Relaxed structures: P6/mmm ThNi2(10-10) on F-43m CdTe(110)

6 cells of ThNi2(10-10) on 3 of CdTe(110), with [1-210] along [1-1-2]; the film is strained by +0.2% and −1.7% in the plane and +1.6% along its normal. The learned potential PET-MAD placed the film on the substrate, for up to three pairs of terminations. DFT then relaxed up to 6 Å on each side of the interface, with the rest of the substrate held and the rest of the film rigid, and the same atoms of each slab alone.

The interface (30 Cd, 48 Ni, 30 Te and 24 Th atoms), relaxed in r2SCAN+rVV10:
132
Lattice="4.6152 6.5269 0 -9.2304 6.5269 0 0 0 48" pbc="T T F"
Te -4.618 5.041 6.749
Te -0.002 5.041 6.749
Te -4.618 11.568 6.749
Cd -2.311 3.733 7.555
Cd 2.304 3.733 7.555
Cd -2.311 10.26 7.555
Cd -4.616 6.459 9.169
Cd -0.001 6.459 9.169
Cd -4.616 12.986 9.169
Te -6.926 8.105 9.297
Te -2.31 8.105 9.297
Te 2.305 8.106 9.297
Cd -2.308 3.264 11.559
Cd 2.308 3.264 11.559
Te -4.615 4.895 11.559
Te 0 4.895 11.559
Cd -2.308 9.79 11.559
Te -4.615 11.422 11.559
Cd 0 0 13.867
Te -2.308 1.632 13.867
Cd -4.615 6.527 13.867
Cd 0 6.527 13.867
Te -6.923 8.159 13.867
Te -2.308 8.159 13.867
Cd -2.308 3.264 16.174
Cd 2.308 3.264 16.174
Te -4.615 4.895 16.174
Te 0 4.895 16.174
Cd -2.308 9.79 16.174
Te -4.615 11.422 16.174
Cd 0 0 18.482
Te -2.308 1.632 18.482
Cd -4.615 6.527 18.482
Cd 0 6.527 18.482
Te -6.923 8.159 18.482
Te -2.308 8.159 18.482
Cd -2.308 3.264 20.79
Cd 2.308 3.263 20.79
Te -4.615 4.895 20.79
Te 0 4.895 20.79
Cd -2.308 9.79 20.79
Te -4.615 11.422 20.79
Cd 0 0 23.097
Te -2.308 1.632 23.097
Cd -4.615 6.527 23.097
Cd 0 6.527 23.097
Te -6.923 8.159 23.097
Te -2.308 8.159 23.097
Cd -2.31 3.323 25.327
Cd 2.287 3.385 25.33
Te -4.669 4.819 25.289
Cd -2.443 9.859 25.291
Te -0.018 5.002 25.416
Te -4.613 11.614 25.622
Te -7.146 7.767 27.568
Te -2.385 8.514 27.874
Cd 0.366 6.166 28.001
Te -1.697 2.551 28.064
Cd -4.981 5.214 28.073
Cd -5.793 10.537 28.168
Ni -3.815 12.161 28.161
Ni 0.884 3.48 28.289
Ni 0.078 8.946 28.506
Ni 2.962 6.597 28.642
Ni -4.835 7.903 28.633
Ni -2.597 6.154 28.688
Ni 0.248 1.394 29.432
Ni -3.186 4.011 29.615
Ni -3.709 9.881 29.579
Ni -6.702 6.361 29.72
Ni -0.94 7.322 29.933
Ni 1.804 5.01 29.955
Th -0.729 4.457 30.777
Th -1.374 10.112 30.844
Th -3.772 6.775 30.936
Th 1.657 7.792 30.852
Th -6.816 8.915 30.882
Th -4.567 12.17 30.981
Ni -0.306 1.816 31.855
Ni -4.153 9.475 31.913
Ni -3.428 4.015 32
Ni -6.443 6.202 32.105
Ni -1.05 7.243 32.212
Ni 1.939 5.08 32.262
Ni 0.772 3.337 33.308
Ni -2.253 5.588 33.304
Ni 3.172 6.816 33.311
Ni -5.266 7.885 33.299
Ni 0.096 8.937 33.31
Ni -2.997 11.033 33.302
Th -1.851 2.915 34.473
Th -4.928 5.09 34.473
Th 0.457 6.178 34.473
Th -8.004 7.266 34.473
Th -2.62 8.354 34.473
Th -5.697 10.529 34.473
Ni 0.841 3.459 35.65
Ni -2.235 5.635 35.65
Ni 3.149 6.723 35.65
Ni -5.312 7.81 35.65
Ni 0.072 8.898 35.65
Ni -3.005 11.074 35.65
Ni -0.315 1.83 36.862
Ni -3.392 4.005 36.862
Ni 1.993 5.093 36.862
Ni -6.469 6.181 36.862
Ni -1.084 7.269 36.862
Ni -4.161 9.444 36.862
Th -0.697 4.545 37.968
Th -3.774 6.721 37.968
Th 1.61 7.809 37.968
Th -6.851 8.897 37.968
Th -1.466 9.985 37.968
Th -4.543 12.16 37.968
Ni -0.312 1.825 39.225
Ni -3.389 4 39.225
Ni 1.995 5.088 39.225
Ni -6.466 6.176 39.225
Ni -1.082 7.264 39.225
Ni -4.158 9.44 39.225
Ni 0.84 3.457 40.642
Ni -2.237 5.632 40.642
Ni 3.148 6.72 40.642
Ni -5.314 7.808 40.642
Ni 0.071 8.896 40.642
Ni -3.006 11.071 40.642
Th -1.846 2.914 41.291
Th -4.923 5.09 41.291
Th 0.462 6.178 41.291
Th -8 7.266 41.291
Th -2.615 8.353 41.291
Th -5.692 10.529 41.291

The strained slab of P6/mmm ThNi2(10-10) alone (48 Ni and 24 Th atoms), relaxed in r2SCAN+rVV10:
72
Lattice="4.6152 6.5269 0 -9.2304 6.5269 0 0 0 25.6" pbc="T T F"
Ni -4.944 11.971 6.519
Ni -2.966 6.229 6.626
Ni 0.662 8.615 6.625
Ni 2.363 6.811 6.704
Ni -7.31 8.875 6.665
Ni -5.341 7.218 7.119
Ni -7.525 6.487 7.214
Ni -0.225 1.367 7.325
Ni -1.042 7.28 7.409
Ni -4.976 9.632 7.406
Ni -3.293 4.122 7.485
Ni 2.193 4.599 7.462
Th -0.6 4.527 8.114
Th -1.381 10.066 8.351
Th 1.63 7.842 8.866
Th -3.617 6.829 8.953
Th -4.627 12.074 8.989
Th -6.912 8.794 9.067
Ni -6.335 6.066 9.3
Ni -0.399 1.937 9.681
Ni -4.024 9.45 9.726
Ni -3.336 4.02 9.803
Ni 1.839 5.118 9.791
Ni -0.994 7.262 9.764
Ni -2.048 5.558 11.032
Ni -0.042 9.014 11.026
Ni -2.726 11.087 10.989
Ni 0.605 3.583 11.059
Ni 3.133 6.76 11.078
Ni -5.34 7.709 11.054
Th -1.849 2.934 12.226
Th -4.925 5.11 12.226
Th 0.459 6.198 12.226
Th -8.002 7.286 12.226
Th -2.618 8.373 12.226
Th -5.695 10.549 12.226
Ni 0.844 3.479 13.403
Ni -2.233 5.654 13.403
Ni 3.151 6.742 13.403
Ni -5.31 7.83 13.403
Ni 0.074 8.918 13.403
Ni -3.002 11.094 13.403
Ni -0.313 1.849 14.615
Ni -3.39 4.025 14.615
Ni 1.995 5.113 14.615
Ni -6.466 6.2 14.615
Ni -1.082 7.288 14.615
Ni -4.159 9.464 14.615
Th -0.695 4.565 15.721
Th -3.772 6.741 15.721
Th 1.613 7.829 15.721
Th -6.849 8.916 15.721
Th -1.464 10.004 15.721
Th -4.541 12.18 15.721
Ni -0.31 1.845 16.978
Ni -3.387 4.02 16.978
Ni 1.998 5.108 16.978
Ni -6.464 6.196 16.978
Ni -1.079 7.284 16.978
Ni -4.156 9.459 16.978
Ni 0.842 3.476 18.395
Ni -2.235 5.652 18.395
Ni 3.15 6.74 18.395
Ni -5.311 7.828 18.395
Ni 0.073 8.916 18.395
Ni -3.004 11.091 18.395
Th -1.844 2.934 19.044
Th -4.92 5.11 19.044
Th 0.464 6.197 19.044
Th -7.997 7.285 19.044
Th -2.613 8.373 19.044
Th -5.69 10.549 19.044

The interface (30 Cd, 48 Ni, 30 Te and 24 Th atoms), relaxed in r2SCAN+rVV10:
132
Lattice="4.6152 6.5269 0 -9.2304 6.5269 0 0 0 50.4" pbc="T T F"
Te -4.618 5.041 7.327
Te -0.002 5.041 7.327
Te -4.618 11.568 7.327
Cd -2.311 3.733 8.133
Cd 2.304 3.733 8.133
Cd -2.311 10.26 8.133
Cd -4.616 6.459 9.747
Cd -0.001 6.459 9.747
Cd -4.616 12.986 9.747
Te -6.926 8.105 9.875
Te -2.31 8.105 9.875
Te 2.305 8.106 9.875
Cd -2.308 3.264 12.138
Cd 2.308 3.264 12.138
Te -4.615 4.895 12.138
Te 0 4.895 12.138
Cd -2.308 9.79 12.138
Te -4.615 11.422 12.138
Cd 0 0 14.445
Te -2.308 1.632 14.445
Cd -4.615 6.527 14.445
Cd 0 6.527 14.445
Te -6.923 8.159 14.445
Te -2.308 8.159 14.445
Cd -2.308 3.264 16.753
Cd 2.308 3.264 16.753
Te -4.615 4.895 16.753
Te 0 4.895 16.753
Cd -2.308 9.79 16.753
Te -4.615 11.422 16.753
Cd 0 0 19.061
Te -2.308 1.632 19.061
Cd -4.615 6.527 19.061
Cd 0 6.527 19.061
Te -6.923 8.159 19.061
Te -2.308 8.159 19.061
Cd -2.308 3.264 21.368
Cd 2.308 3.263 21.368
Te -4.615 4.895 21.368
Te 0 4.895 21.368
Cd -2.308 9.79 21.368
Te -4.615 11.422 21.368
Cd 0 0 23.676
Te -2.308 1.632 23.676
Cd -4.615 6.527 23.676
Cd 0 6.527 23.676
Te -6.923 8.159 23.676
Te -2.308 8.159 23.676
Te -0.045 4.797 25.905
Te -4.592 4.862 25.905
Cd -2.335 9.847 25.903
Cd -6.86 9.848 25.952
Te -4.578 11.536 25.997
Cd -2.346 3.129 26.053
Cd -0.546 5.467 28.586
Cd -4.51 5.603 28.607
Te 1.764 8.435 28.633
Te -2.318 8.823 28.618
Cd -4.079 12.59 28.61
Te -6.602 9.009 28.688
Ni -4.521 8.091 29.954
Ni -0.155 9.677 29.991
Ni -2.418 6.646 30.077
Ni -2.274 11.076 30.07
Ni 1.144 3.997 30.196
Ni 3.368 7.216 30.219
Th -1.685 3.582 31.204
Th 0.655 6.804 31.346
Th -7.841 7.756 31.327
Th -5.507 11.034 31.258
Th -4.732 5.671 31.691
Th -2.418 8.951 31.775
Ni -1.949 6.179 32.42
Ni -5.209 8.427 32.366
Ni 0.387 9.458 32.402
Ni -2.9 11.695 32.371
Ni 0.957 4.076 32.49
Ni 3.364 7.293 32.532
Ni -0.146 2.438 33.756
Ni -3.091 4.546 33.784
Ni 2.181 5.657 33.759
Ni -6.365 6.814 33.783
Ni -0.772 7.824 33.797
Ni -4.104 10.087 33.788
Th -0.49 5.154 34.903
Th 1.828 8.422 34.895
Th -6.68 9.493 34.879
Th -4.36 12.755 34.885
Th -3.583 7.33 35.024
Th -1.262 10.6 35.028
Ni -0.11 2.446 36.138
Ni -3.187 4.621 36.138
Ni 2.197 5.709 36.138
Ni -6.264 6.797 36.138
Ni -0.88 7.885 36.138
Ni -3.956 10.061 36.138
Ni 1.043 4.08 37.361
Ni -2.034 6.255 37.361
Ni 3.351 7.343 37.361
Ni -5.111 8.431 37.361
Ni 0.274 9.519 37.361
Ni -2.803 11.694 37.361
Th -1.653 3.525 38.489
Th -4.73 5.701 38.489
Th 0.654 6.789 38.489
Th -7.807 7.876 38.489
Th -2.423 8.964 38.489
Th -5.499 11.14 38.489
Ni 1.039 4.068 39.701
Ni -2.038 6.244 39.701
Ni 3.346 7.332 39.701
Ni -5.115 8.419 39.701
Ni 0.269 9.507 39.701
Ni -2.807 11.683 39.701
Ni -0.118 2.435 40.874
Ni -3.195 4.61 40.874
Ni 2.19 5.698 40.874
Ni -6.272 6.786 40.874
Ni -0.887 7.874 40.874
Ni -3.964 10.049 40.874
Th -0.511 5.138 42.073
Th -3.588 7.314 42.073
Th 1.797 8.402 42.073
Th -6.664 9.489 42.073
Th -1.28 10.577 42.073
Th -4.357 12.753 42.073
Ni -0.142 2.409 43.139
Ni -3.219 4.585 43.139
Ni 2.165 5.673 43.139
Ni -6.296 6.761 43.139
Ni -0.911 7.849 43.139
Ni -3.988 10.024 43.139

The strained slab of P6/mmm ThNi2(10-10) alone (48 Ni and 24 Th atoms), relaxed in r2SCAN+rVV10:
72
Lattice="4.6152 6.5269 0 -9.2304 6.5269 0 0 0 25.92" pbc="T T F"
Ni 3.732 6.808 6.475
Ni -0.042 9.076 6.474
Ni -3.419 11.847 6.484
Ni 0.742 3.935 6.604
Ni -2.16 6.055 6.612
Ni -5.152 8.097 6.6
Th -1.74 3.42 7.628
Th -4.803 5.585 7.626
Th 0.551 6.665 7.632
Th -2.507 8.828 7.628
Th -7.87 7.787 7.733
Th -5.597 11.003 7.756
Ni 3.195 7.356 8.652
Ni 0.262 9.505 8.686
Ni -2.736 11.554 8.669
Ni 0.98 4.034 8.881
Ni -2.071 6.204 8.887
Ni -5.128 8.356 8.876
Ni -0.223 2.351 10.019
Ni -3.244 4.544 10.027
Ni 2.158 5.735 10.018
Ni -6.313 6.667 10.021
Ni -0.883 7.883 10.005
Ni -3.923 10.031 10.02
Th -0.51 5.153 11.185
Th -3.581 7.326 11.184
Th 1.788 8.418 11.153
Th -6.667 9.496 11.201
Th -1.268 10.581 11.154
Th -4.362 12.755 11.186
Ni -0.105 2.458 12.382
Ni -3.181 4.633 12.382
Ni 2.203 5.721 12.382
Ni -6.258 6.809 12.382
Ni -0.874 7.897 12.382
Ni -3.951 10.073 12.382
Ni 1.049 4.092 13.606
Ni -2.028 6.267 13.606
Ni 3.356 7.355 13.606
Ni -5.105 8.443 13.606
Ni 0.28 9.531 13.606
Ni -2.797 11.707 13.606
Th -1.648 3.537 14.733
Th -4.724 5.713 14.733
Th 0.66 6.801 14.733
Th -7.801 7.888 14.733
Th -2.417 8.976 14.733
Th -5.494 11.152 14.733
Ni 1.044 4.08 15.946
Ni -2.032 6.256 15.946
Ni 3.352 7.344 15.946
Ni -5.109 8.431 15.946
Ni 0.275 9.519 15.946
Ni -2.802 11.695 15.946
Ni -0.112 2.447 17.118
Ni -3.189 4.622 17.118
Ni 2.195 5.71 17.118
Ni -6.266 6.798 17.118
Ni -0.882 7.886 17.118
Ni -3.958 10.061 17.118
Th -0.505 5.15 18.317
Th -3.582 7.326 18.317
Th 1.803 8.414 18.317
Th -6.659 9.501 18.317
Th -1.274 10.589 18.317
Th -4.351 12.765 18.317
Ni -0.137 2.422 19.383
Ni -3.213 4.597 19.383
Ni 2.171 5.685 19.383
Ni -6.29 6.773 19.383
Ni -0.906 7.861 19.383
Ni -3.983 10.036 19.383

The interface (30 Cd, 48 Ni, 30 Te and 24 Th atoms), relaxed in r2SCAN+rVV10:
132
Lattice="4.6152 6.5269 0 -9.2304 6.5269 0 0 0 50.4" pbc="T T F"
Te -4.618 5.041 7.281
Te -0.002 5.041 7.281
Te -4.618 11.568 7.281
Cd -2.311 3.733 8.088
Cd 2.304 3.733 8.088
Cd -2.311 10.26 8.088
Cd -4.616 6.459 9.701
Cd -0.001 6.459 9.701
Cd -4.616 12.986 9.701
Te -6.926 8.105 9.83
Te -2.31 8.105 9.83
Te 2.305 8.106 9.83
Cd -2.308 3.264 12.092
Cd 2.308 3.264 12.092
Te -4.615 4.895 12.092
Te 0 4.895 12.092
Cd -2.308 9.79 12.092
Te -4.615 11.422 12.092
Cd 0 0 14.399
Te -2.308 1.632 14.399
Cd -4.615 6.527 14.399
Cd 0 6.527 14.399
Te -6.923 8.159 14.399
Te -2.308 8.159 14.399
Cd -2.308 3.264 16.707
Cd 2.308 3.264 16.707
Te -4.615 4.895 16.707
Te 0 4.895 16.707
Cd -2.308 9.79 16.707
Te -4.615 11.422 16.707
Cd 0 0 19.015
Te -2.308 1.632 19.015
Cd -4.615 6.527 19.015
Cd 0 6.527 19.015
Te -6.923 8.159 19.015
Te -2.308 8.159 19.015
Cd -2.308 3.264 21.322
Cd 2.308 3.263 21.322
Te -4.615 4.895 21.322
Te 0 4.895 21.322
Cd -2.308 9.79 21.322
Te -4.615 11.422 21.322
Cd 0 0 23.63
Te -2.308 1.632 23.63
Cd -4.615 6.527 23.63
Cd 0 6.527 23.63
Te -6.923 8.159 23.63
Te -2.308 8.159 23.63
Cd -6.793 9.967 25.82
Te -4.682 4.777 25.888
Te -0.037 4.826 25.856
Cd -2.375 3.185 25.963
Cd -2.415 9.623 26.01
Te -4.488 11.6 25.979
Te -2.698 7.916 28.334
Cd -0.202 5.817 28.434
Cd -5.71 4.796 28.496
Cd -8.333 6.402 28.462
Te -2.443 2.179 28.637
Te -6.477 9.746 28.751
Th -3.626 10.331 30.6
Th 0.155 2.805 30.687
Th -2.814 5.087 30.671
Th 2.539 6.039 30.686
Th -5.947 7.188 30.729
Th -0.467 8.353 30.731
Ni -5.469 4.463 31.034
Ni -0.146 5.572 30.97
Ni -8.673 6.616 31.034
Ni -6.283 9.84 31.62
Ni -2.466 2.309 31.753
Ni -3.284 7.785 31.77
Ni -1.185 4.169 32.724
Ni 0.873 6.965 32.745
Ni -7.611 8.104 32.742
Ni -1.964 9.588 32.738
Ni -5.052 11.624 32.73
Ni -4.477 5.928 32.76
Th -0.962 1.198 34.004
Th -3.965 3.396 34.023
Th 1.396 4.438 34.044
Th -7.109 5.556 34.028
Th -4.797 8.829 34.025
Th -1.714 6.688 34.066
Ni -1.328 3.919 35.114
Ni -4.4 6.11 35.137
Ni 1.011 7.205 35.122
Ni -7.473 8.285 35.124
Ni -2.093 9.369 35.12
Ni -5.168 11.555 35.126
Ni -2.473 2.302 36.407
Ni -5.549 4.478 36.407
Ni -0.165 5.566 36.407
Ni -8.626 6.654 36.407
Ni -3.242 7.741 36.407
Ni -6.319 9.917 36.407
Th 0.22 2.844 37.584
Th -2.857 5.019 37.584
Th 2.528 6.107 37.584
Th -5.933 7.195 37.584
Th -0.549 8.283 37.584
Th -3.626 10.458 37.584
Ni -2.478 2.292 38.727
Ni -5.555 4.468 38.727
Ni -0.171 5.555 38.727
Ni -8.632 6.643 38.727
Ni -3.248 7.731 38.727
Ni -6.324 9.907 38.727
Ni -1.326 3.924 39.866
Ni -4.402 6.099 39.866
Ni 0.982 7.187 39.866
Ni -7.479 8.275 39.866
Ni -2.095 9.363 39.866
Ni -5.172 11.539 39.866
Th -0.937 1.202 41.184
Th -4.014 3.377 41.184
Th 1.371 4.465 41.184
Th -7.091 5.553 41.184
Th -1.706 6.641 41.184
Th -4.783 8.816 41.184
Ni -1.321 3.917 42.18
Ni -4.398 6.093 42.18
Ni 0.986 7.181 42.18
Ni -7.475 8.268 42.18
Ni -2.091 9.356 42.18
Ni -5.167 11.532 42.18
Ni -2.474 2.287 43.207
Ni -5.551 4.462 43.207
Ni -0.167 5.55 43.207
Ni -8.628 6.638 43.207
Ni -3.243 7.726 43.207
Ni -6.32 9.901 43.207

The strained slab of P6/mmm ThNi2(10-10) alone (48 Ni and 24 Th atoms), relaxed in r2SCAN+rVV10:
72
Lattice="4.6152 6.5269 0 -9.2304 6.5269 0 0 0 25.6" pbc="T T F"
Th 0.218 2.854 6.538
Th -2.86 5.029 6.539
Th 2.525 6.116 6.538
Th -5.936 7.205 6.538
Th -0.552 8.292 6.539
Th -3.629 10.468 6.538
Ni -2.475 2.309 7.036
Ni -5.553 4.485 7.033
Ni -0.168 5.572 7.03
Ni -8.629 6.661 7.037
Ni -3.245 7.748 7.033
Ni -6.321 9.924 7.028
Ni -1.321 3.94 8.577
Ni -4.399 6.114 8.576
Ni 0.984 7.2 8.577
Ni -7.473 8.293 8.576
Ni -2.092 9.378 8.576
Ni -5.17 11.55 8.576
Th -0.931 1.226 9.803
Th -4.008 3.401 9.804
Th 1.376 4.489 9.804
Th -7.085 5.577 9.803
Th -1.701 6.664 9.804
Th -4.777 8.84 9.804
Ni -1.308 3.956 10.976
Ni -4.384 6.131 10.976
Ni 1 7.219 10.976
Ni -7.461 8.307 10.976
Ni -2.077 9.395 10.976
Ni -5.154 11.57 10.976
Ni -2.461 2.324 12.221
Ni -5.538 4.5 12.221
Ni -0.154 5.588 12.221
Ni -8.615 6.676 12.221
Ni -3.23 7.764 12.221
Ni -6.307 9.939 12.221
Th 0.231 2.866 13.397
Th -2.845 5.041 13.397
Th 2.539 6.129 13.397
Th -5.922 7.217 13.397
Th -0.538 8.305 13.397
Th -3.615 10.48 13.397
Ni -2.467 2.314 14.541
Ni -5.544 4.49 14.541
Ni -0.159 5.578 14.541
Ni -8.621 6.665 14.541
Ni -3.236 7.753 14.541
Ni -6.313 9.929 14.541
Ni -1.314 3.946 15.68
Ni -4.391 6.122 15.68
Ni 0.993 7.209 15.68
Ni -7.468 8.297 15.68
Ni -2.084 9.385 15.68
Ni -5.16 11.561 15.68
Th -0.926 1.224 16.998
Th -4.002 3.399 16.998
Th 1.382 4.487 16.998
Th -7.079 5.575 16.998
Th -1.695 6.663 16.998
Th -4.772 8.838 16.998
Ni -1.31 3.939 17.994
Ni -4.387 6.115 17.994
Ni 0.997 7.203 17.994
Ni -7.464 8.29 17.994
Ni -2.079 9.378 17.994
Ni -5.156 11.554 17.994
Ni -2.463 2.309 19.021
Ni -5.54 4.484 19.021
Ni -0.155 5.572 19.021
Ni -8.616 6.66 19.021
Ni -3.232 7.748 19.021
Ni -6.309 9.923 19.021
